Relaxed structures from a DFT study of Cu(acac)2 adsorbed on Al-terminated θ-CuAl2(001) precovered with 5.5 C2H5 per nm²

They can include metastable forms and reference structures, such as a clean host or a free molecule. Learned potentials proposed many of the starting structures, and made any amorphous part.

A slab (Al80C30Cu31H64O4, net moment 1 μB), relaxed in rev-vdW-DF2 with the first 60 atoms held:
209
Lattice="13.5152 0 0 0 13.5152 0 0 0 27.5" pbc="T T F"
Al 2.275 0.068 6
Al 5.474 0.428 6
Al 13.447 2.275 6
Al 3.131 2.635 6
Al 7.681 2.771 6
Al 10.88 3.131 6
Al 5.338 4.978 6
Al 8.537 5.338 6
Al 13.087 5.474 6
Al 2.771 5.834 6
Al 10.744 7.681 6
Al 0.428 8.041 6
Al 4.978 8.177 6
Al 8.177 8.537 6
Al 2.635 10.384 6
Al 5.834 10.744 6
Al 10.384 10.88 6
Al 0.068 11.24 6
Al 8.041 13.087 6
Al 11.24 13.447 6
Cu 0 0 7.218
Cu 9.461 1.352 7.218
Cu 5.406 2.703 7.218
Cu 1.352 4.055 7.218
Cu 10.812 5.406 7.218
Cu 6.758 6.758 7.218
Cu 2.703 8.109 7.218
Cu 12.164 9.461 7.218
Cu 8.109 10.812 7.218
Cu 4.055 12.164 7.218
Al 3.987 0.924 8.435
Al 7.186 1.284 8.435
Al 11.736 1.419 8.435
Al 1.419 1.779 8.435
Al 9.393 3.627 8.435
Al 12.591 3.987 8.435
Al 3.627 4.122 8.435
Al 6.826 4.482 8.435
Al 1.284 6.33 8.435
Al 4.482 6.69 8.435
Al 9.033 6.826 8.435
Al 12.232 7.186 8.435
Al 6.69 9.033 8.435
Al 9.889 9.393 8.435
Al 0.924 9.529 8.435
Al 4.122 9.889 8.435
Al 12.096 11.736 8.435
Al 1.779 12.096 8.435
Al 6.33 12.232 8.435
Al 9.529 12.591 8.435
Cu 0 0 9.653
Cu 9.461 1.352 9.653
Cu 5.406 2.703 9.653
Cu 1.352 4.055 9.653
Cu 10.812 5.406 9.653
Cu 6.758 6.758 9.653
Cu 2.703 8.109 9.653
Cu 12.164 9.461 9.653
Cu 8.109 10.812 9.653
Cu 4.055 12.164 9.653
Al 2.808 5.797 10.736
Al 10.387 10.959 10.734
Al 2.261 0.034 10.849
Al 5.54 0.384 10.811
Al 13.363 2.27 10.751
Al 10.813 3.138 10.833
Al 5.39 4.974 10.845
Al 8.506 5.292 10.847
Al 13.066 5.477 10.813
Al 0.397 8.006 10.79
Al 2.64 10.384 10.787
Al 0.09 11.249 10.8
Al 3.138 2.633 10.859
Al 7.694 2.775 10.893
Al 10.747 7.669 10.852
Al 4.98 8.245 10.877
Al 8.13 8.564 10.862
Al 8.109 13.062 10.905
Al 11.254 13.504 10.86
Al 5.825 10.767 11.009
Cu 1.367 4.048 12.099
Cu 2.65 8.114 12.057
Cu 12.173 9.447 12.095
Cu 13.504 13.463 12.131
Cu 9.514 1.326 12.175
Cu 5.396 2.759 12.183
Cu 10.823 5.386 12.158
Cu 6.714 6.807 12.198
Cu 8.066 10.861 12.202
Cu 4.011 12.125 12.152
Al 4.23 6.487 12.944
Al 3.936 0.925 13.015
Al 7.145 1.155 12.991
Al 1.411 1.745 12.999
Al 12.606 3.765 12.979
Al 1.129 6.359 12.972
Al 9.096 6.873 13.009
Al 9.958 9.452 13.036
Al 0.903 9.734 12.967
Al 11.81 11.774 12.969
Al 3.559 10.011 13.393
Al 9.967 3.389 13.459
Al 6.139 4.717 13.548
Al 12.073 7.27 13.465
Al 6.187 12.181 13.494
Al 11.75 1.101 13.553
Al 3.407 3.863 13.572
Al 7.338 8.899 13.597
Al 1.83 12.395 13.554
Al 9.215 12.698 13.598
H 4.726 8.466 14.98
C 3.985 9.254 15.202
H 2.232 7.937 15.326
H 5.147 1.002 15.391
C 9.489 3.368 15.396
C 5.632 12.369 15.443
C 12.14 0.961 15.538
H 0.285 2.397 15.549
H 8.413 3.151 15.494
C 3.032 3.597 15.543
C 6.442 4.802 15.531
C 12.08 7.386 15.483
H 4.576 12.059 15.482
H 0 9.039 15.635
C 7.388 9.111 15.603
C 1.743 12.254 15.566
C 9.111 12.653 15.615
H 12.763 0.06 15.667
H 2.643 2.579 15.702
H 1.076 4.58 15.653
H 7.513 4.98 15.688
H 9.55 5.542 15.672
H 9.997 2.478 15.803
H 12.762 6.58 15.816
H 5.834 6.885 15.761
H 11.829 9.537 15.79
H 4.504 9.99 15.833
H 7.702 10.155 15.771
H 2.388 11.387 15.794
H 0.712 11.9 15.766
H 11.086 7.126 15.875
H 8.091 12.369 15.909
H 9.248 0.172 15.978
C 5.747 0.282 15.985
H 6.785 0.66 15.967
H 12.257 3.094 16.039
H 6.229 3.811 15.972
H 2.43 5.659 16.017
C 2.816 8.625 15.963
C 12.537 8.733 16.042
H 6.382 9.029 16.035
H 9.897 10.656 16.016
H 11.149 11.906 15.982
H 11.216 0.774 16.105
C 12.869 2.18 16.102
H 4.001 3.624 16.07
C 2.065 4.625 16.139
H 8.152 7.107 16.065
H 9.393 8.369 16.077
H 6.18 11.671 16.097
C 9.884 4.621 16.176
H 4.566 5.734 16.201
C 5.65 5.909 16.232
H 3.142 0.23 16.341
H 1.459 0.769 16.325
H 10.977 4.711 16.272
C 8.342 8.159 16.325
H 2.119 9.383 16.348
C 10.109 11.705 16.285
C 2.106 13.414 16.491
H 3.17 8.037 16.829
H 5.386 0.353 17.024
H 12.64 8.717 17.142
H 13.159 2.047 17.16
H 1.9 4.465 17.22
H 9.457 4.637 17.193
H 5.941 6.009 17.294
H 8.238 8.242 17.419
H 10.061 11.779 17.385
H 2.008 13.136 17.555
H 3.816 10.85 18.024
H 10.966 2.33 18.205
H 4.865 3.367 18.292
H 4.329 9.264 18.698
H 9.952 9.526 18.907
C 4.319 10.348 18.863
C 5.707 10.915 19.028
O 5.776 12.191 18.975
O 8.994 0.775 19.096
C 9.055 2.052 19.123
C 10.454 2.614 19.136
C 7.949 2.919 19.144
Cu 7.381 13.242 19.149
O 6.228 1.271 19.166
C 6.613 2.49 19.163
C 5.496 3.504 19.185
H 10.469 3.705 19.238
H 8.141 3.991 19.162
H 5.868 4.535 19.21
C 6.793 10.051 19.25
H 6.592 8.981 19.289
C 8.114 10.484 19.443
O 8.507 11.701 19.405
C 9.208 9.482 19.718
H 8.827 8.457 19.805
H 3.733 10.566 19.77
H 11.016 2.157 19.964
H 4.857 3.32 20.061
H 9.727 9.762 20.646

A slab (Al80C30Cu31H64O4), relaxed in rev-vdW-DF2 with the first 60 atoms held:
209
Lattice="13.5152 0 0 0 13.5152 0 0 0 27.5" pbc="T T F"
Al 2.275 0.068 6
Al 5.474 0.428 6
Al 13.447 2.275 6
Al 3.131 2.635 6
Al 7.681 2.771 6
Al 10.88 3.131 6
Al 5.338 4.978 6
Al 8.537 5.338 6
Al 13.087 5.474 6
Al 2.771 5.834 6
Al 10.744 7.681 6
Al 0.428 8.041 6
Al 4.978 8.177 6
Al 8.177 8.537 6
Al 2.635 10.384 6
Al 5.834 10.744 6
Al 10.384 10.88 6
Al 0.068 11.24 6
Al 8.041 13.087 6
Al 11.24 13.447 6
Cu 0 0 7.218
Cu 9.461 1.352 7.218
Cu 5.406 2.703 7.218
Cu 1.352 4.055 7.218
Cu 10.812 5.406 7.218
Cu 6.758 6.758 7.218
Cu 2.703 8.109 7.218
Cu 12.164 9.461 7.218
Cu 8.109 10.812 7.218
Cu 4.055 12.164 7.218
Al 3.987 0.924 8.435
Al 7.186 1.284 8.435
Al 11.736 1.419 8.435
Al 1.419 1.779 8.435
Al 9.393 3.627 8.435
Al 12.591 3.987 8.435
Al 3.627 4.122 8.435
Al 6.826 4.482 8.435
Al 1.284 6.33 8.435
Al 4.482 6.69 8.435
Al 9.033 6.826 8.435
Al 12.232 7.186 8.435
Al 6.69 9.033 8.435
Al 9.889 9.393 8.435
Al 0.924 9.529 8.435
Al 4.122 9.889 8.435
Al 12.096 11.736 8.435
Al 1.779 12.096 8.435
Al 6.33 12.232 8.435
Al 9.529 12.591 8.435
Cu 0 0 9.653
Cu 9.461 1.352 9.653
Cu 5.406 2.703 9.653
Cu 1.352 4.055 9.653
Cu 10.812 5.406 9.653
Cu 6.758 6.758 9.653
Cu 2.703 8.109 9.653
Cu 12.164 9.461 9.653
Cu 8.109 10.812 9.653
Cu 4.055 12.164 9.653
Al 7.724 2.821 10.702
Al 5.029 8.214 10.7
Al 7.947 13.12 10.722
Al 2.273 0.079 10.765
Al 5.466 0.405 10.836
Al 13.463 2.308 10.808
Al 3.111 2.667 10.83
Al 10.87 3.184 10.84
Al 2.79 5.804 10.839
Al 0.393 7.993 10.756
Al 5.865 10.759 10.843
Al 10.4 10.863 10.811
Al 11.254 13.431 10.774
Al 5.325 4.98 10.852
Al 8.575 5.386 10.853
Al 13.035 5.426 10.902
Al 2.557 10.399 10.88
Al 0.042 11.22 10.861
Al 10.746 7.666 11.004
Al 8.196 8.521 10.96
Cu 9.49 1.4 12.049
Cu 2.682 8.089 12.02
Cu 5.335 2.676 12.105
Cu 6.809 6.693 12.15
Cu 12.197 9.444 12.124
Cu 0.039 13.486 12.128
Cu 1.39 4.027 12.234
Cu 8.075 10.778 12.199
Cu 4.066 12.084 12.161
Cu 10.774 5.421 12.25
Al 9.537 12.653 12.818
Al 3.772 0.917 12.912
Al 7.181 1.208 12.941
Al 11.829 1.699 12.9
Al 7.032 4.191 12.91
Al 1.078 6.396 12.929
Al 4.359 9.648 12.881
Al 4.49 6.716 12.97
Al 0.888 9.113 13.338
Al 10.045 9.78 13.342
Al 12.504 11.501 13.44
Al 1.943 12.421 13.416
Al 1.241 1.854 13.524
Al 12.672 4.287 13.498
Al 9.681 3.37 13.606
Al 3.542 3.564 13.608
Al 8.739 6.053 13.631
Al 12.119 7.326 13.556
Al 6.885 8.746 13.578
Al 6.141 11.581 13.594
O 10.782 12.215 14.041
Cu 13.054 0.186 14.447
C 7.22 0.842 14.899
C 4.068 6.295 14.862
C 10.639 11.02 14.947
H 3.003 6.032 14.979
H 2.595 9.844 15.024
H 8.179 1.321 15.137
H 10.418 8.259 15.149
H 4.639 5.414 15.175
H 10.643 6.548 15.234
C 1.533 9.583 15.193
O 2.228 12.526 15.199
H 7.366 13.299 15.152
O 0.864 1.661 15.401
H 5.881 2.486 15.366
C 11.192 7.489 15.354
H 8.676 8.761 15.379
H 7.68 10.179 15.369
C 12.103 10.766 15.359
H 10.108 0.762 15.532
C 12.752 4.539 15.492
H 3.895 8.381 15.518
C 7.622 9.085 15.451
H 1.057 10.516 15.511
C 5.556 11.629 15.546
H 4.691 12.305 15.458
C 9.828 2.947 15.6
C 3.367 3.285 15.62
H 12.284 9.712 15.579
H 5.116 10.615 15.586
H 5.175 0.898 15.667
C 6.112 1.474 15.726
H 3.512 2.194 15.66
H 2.284 3.424 15.718
H 7.114 4.262 15.717
H 1.363 4.986 15.743
C 8.546 5.916 15.65
H 0.309 6.391 15.709
H 5.504 7.694 15.664
H 8.752 11.759 15.697
H 11.797 4.98 15.809
C 4.441 7.461 15.77
H 11.569 1.675 15.887
H 12.757 3.51 15.874
H 6.39 5.856 15.944
H 8.79 3 15.971
H 9.415 5.357 16.021
H 1.888 7.596 16.038
C 10.482 1.651 16.061
H 10.348 3.783 16.082
C 0.38 5.356 16.061
H 8.648 6.917 16.081
C 9.73 11.438 16.081
C 7.278 5.256 16.168
O 12.715 12.9 16.223
C 1.425 8.55 16.309
C 12.555 11.66 16.413
C 2.349 12.722 16.469
H 0.379 8.339 16.561
H 10.149 12.291 16.643
C 1.202 1.451 16.651
H 6.377 1.562 16.796
H 5.11 3.964 16.808
H 4.255 7.24 16.837
C 11.512 7.594 16.849
H 9.567 10.599 16.774
H 3.419 10.864 16.779
C 4.016 3.901 16.863
C 7.131 8.76 16.867
C 6.273 11.9 16.873
H 7.201 11.331 16.989
H 6.52 12.958 17.013
C 1.959 0.378 17.12
H 10.334 1.47 17.143
H 3.637 4.912 17.069
H 7.061 7.685 17.072
H 11.914 8.573 17.14
H 6.142 9.194 17.072
H 0.387 5.4 17.168
H 12.223 6.83 17.185
H 1.927 8.89 17.234
H 7.308 5.108 17.264
C 2.841 11.6 17.343
H 10.587 7.45 17.439
H 0.933 3.422 17.484
H 13.052 2.345 17.645
H 7.825 9.18 17.62
C 0.638 2.384 17.68
H 3.779 3.283 17.749
H 5.633 11.611 17.724
H 13.323 10.215 17.823
H 1.979 11.086 17.795
C 12.766 11.163 17.817
H 2.138 0.38 18.196
H 3.446 12.001 18.167
H 11.781 10.95 18.266
H 13.279 11.919 18.426
H 0.966 2.106 18.688

A slab (Al80C30Cu31H64O4, net moment 1 μB), relaxed in rev-vdW-DF2 with the first 60 atoms held:
209
Lattice="13.5152 0 0 0 13.5152 0 0 0 32.5" pbc="T T F"
Al 2.275 0.068 6
Al 5.474 0.428 6
Al 13.447 2.275 6
Al 3.131 2.635 6
Al 7.681 2.771 6
Al 10.88 3.131 6
Al 5.338 4.978 6
Al 8.537 5.338 6
Al 13.087 5.474 6
Al 2.771 5.834 6
Al 10.744 7.681 6
Al 0.428 8.041 6
Al 4.978 8.177 6
Al 8.177 8.537 6
Al 2.635 10.384 6
Al 5.834 10.744 6
Al 10.384 10.88 6
Al 0.068 11.24 6
Al 8.041 13.087 6
Al 11.24 13.447 6
Cu 0 0 7.218
Cu 9.461 1.352 7.218
Cu 5.406 2.703 7.218
Cu 1.352 4.055 7.218
Cu 10.812 5.406 7.218
Cu 6.758 6.758 7.218
Cu 2.703 8.109 7.218
Cu 12.164 9.461 7.218
Cu 8.109 10.812 7.218
Cu 4.055 12.164 7.218
Al 3.987 0.924 8.435
Al 7.186 1.284 8.435
Al 11.736 1.419 8.435
Al 1.419 1.779 8.435
Al 9.393 3.627 8.435
Al 12.591 3.987 8.435
Al 3.627 4.122 8.435
Al 6.826 4.482 8.435
Al 1.284 6.33 8.435
Al 4.482 6.69 8.435
Al 9.033 6.826 8.435
Al 12.232 7.186 8.435
Al 6.69 9.033 8.435
Al 9.889 9.393 8.435
Al 0.924 9.529 8.435
Al 4.122 9.889 8.435
Al 12.096 11.736 8.435
Al 1.779 12.096 8.435
Al 6.33 12.232 8.435
Al 9.529 12.591 8.435
Cu 0 0 9.653
Cu 9.461 1.352 9.653
Cu 5.406 2.703 9.653
Cu 1.352 4.055 9.653
Cu 10.812 5.406 9.653
Cu 6.758 6.758 9.653
Cu 2.703 8.109 9.653
Cu 12.164 9.461 9.653
Cu 8.109 10.812 9.653
Cu 4.055 12.164 9.653
Al 7.674 2.813 10.736
Al 10.38 10.95 10.728
Al 2.254 0.073 10.805
Al 10.941 3.157 10.8
Al 8.505 5.353 10.789
Al 2.779 5.784 10.8
Al 10.733 7.694 10.842
Al 0.378 7.943 10.77
Al 2.643 10.39 10.775
Al 0.11 11.262 10.81
Al 11.243 13.463 10.812
Al 5.5 0.42 10.907
Al 13.501 2.256 10.861
Al 3.098 2.666 10.863
Al 5.374 4.98 10.862
Al 13.053 5.389 10.897
Al 4.977 8.23 10.908
Al 8.111 8.59 10.883
Al 8.07 13.088 10.935
Al 5.817 10.778 11.01
Cu 9.516 1.383 12.096
Cu 10.838 5.432 12.138
Cu 2.672 8.07 12.084
Cu 12.194 9.466 12.065
Cu 5.333 2.749 12.175
Cu 1.298 4.01 12.218
Cu 6.732 6.823 12.212
Cu 8.079 10.889 12.218
Cu 4.01 12.185 12.154
Cu 0.024 13.499 12.154
Al 9.152 3.723 12.937
Al 0.929 9.674 12.928
Al 3.634 1.017 12.98
Al 11.783 1.65 12.957
Al 1.102 6.372 13.028
Al 4.322 6.412 12.981
Al 9.112 6.883 13.018
Al 9.989 9.499 13.024
Al 11.886 11.795 12.976
Al 7.264 1.486 13.065
Al 3.586 10.048 13.345
Al 6.3 12.387 13.326
Al 6.516 4.582 13.537
Al 12.078 7.367 13.492
Al 9.354 12.767 13.525
Al 0.997 1.865 13.608
Al 3.456 3.831 13.58
Al 12.588 4.321 13.617
Al 1.832 12.369 13.559
Al 7.441 8.895 13.677
H 4.949 8.578 14.788
C 4.244 9.373 15.098
H 11.014 5.369 15.253
C 5.897 12.576 15.304
H 5.106 1.105 15.427
H 10.98 3.633 15.406
C 11.669 4.502 15.445
C 11.948 7.942 15.433
H 11.405 8.904 15.448
H 4.901 12.127 15.41
H 12.495 0.248 15.491
C 6.758 4.707 15.536
C 9.418 12.962 15.535
C 0.535 1.807 15.576
C 3.313 3.668 15.585
H 7.854 4.825 15.648
H 2.606 8 15.555
H 0.369 8.938 15.563
H 4.849 10.131 15.614
C 1.529 12.131 15.553
H 9.879 0.437 15.711
C 7.475 9.069 15.694
H 1.288 11.059 15.664
H 0.573 12.648 15.722
H 6.835 0.994 15.799
H 11.871 1.876 15.781
H 1.438 4.776 15.823
H 6.187 6.791 15.819
C 5.87 0.466 15.906
H 2.917 2.681 15.862
H 7.646 10.143 15.886
H 6.594 11.931 15.865
H 8.398 13.024 15.941
H 1.359 1.247 16.044
C 12.713 1.201 16.002
H 0.621 2.831 15.966
H 4.343 3.693 15.974
H 6.531 3.71 15.958
H 2.881 5.778 15.997
H 0.421 7.238 16.046
H 11.341 7.236 16.02
H 11.26 11.835 15.959
H 8.515 7.174 16.123
C 13.314 8.147 16.081
C 3.226 8.757 16.058
H 6.484 8.847 16.106
H 9.782 10.869 16.08
C 2.469 4.779 16.214
H 9.548 8.604 16.224
H 4.953 5.646 16.341
C 6.036 5.815 16.301
C 10.201 11.871 16.271
H 2.994 0.008 16.436
C 8.534 8.237 16.421
H 2.547 9.511 16.481
C 2.545 12.536 16.624
H 3.372 11.815 16.688
C 12.27 4.623 16.845
H 12.987 5.453 16.919
H 3.729 8.257 16.905
H 5.636 0.444 16.985
H 12.68 1 17.087
H 13.235 8.453 17.14
H 12.789 3.709 17.164
H 8.967 2.453 17.268
H 2.398 4.687 17.312
H 6.393 5.904 17.342
H 10.187 12.019 17.365
H 8.383 8.266 17.514
H 11.478 4.814 17.591
H 2.079 12.576 17.625
H 8.978 4.047 18.091
H 10.487 0.954 18.175
C 8.733 2.979 18.203
H 7.652 2.919 18.396
H 12.038 12.85 18.833
C 10.382 1.35 19.184
C 9.487 2.413 19.383
C 12.119 13.177 19.877
H 13.148 0.003 20.068
C 11.158 0.779 20.205
O 9.239 2.974 20.505
H 11.933 12.325 20.545
O 11.141 1.131 21.435
Cu 10.03 2.504 22.206
O 8.894 3.854 22.972
O 10.839 2.052 23.895
H 8.057 6.154 23.894
C 8.86 4.193 24.204
H 6.853 4.924 24.299
C 7.867 5.28 24.534
C 10.59 2.615 25.016
C 9.654 3.641 25.222
H 7.912 5.58 25.587
H 12.471 2.254 25.968
C 11.403 2.097 26.178
H 9.534 4.029 26.232
H 11.25 1.012 26.273
H 11.141 2.588 27.122
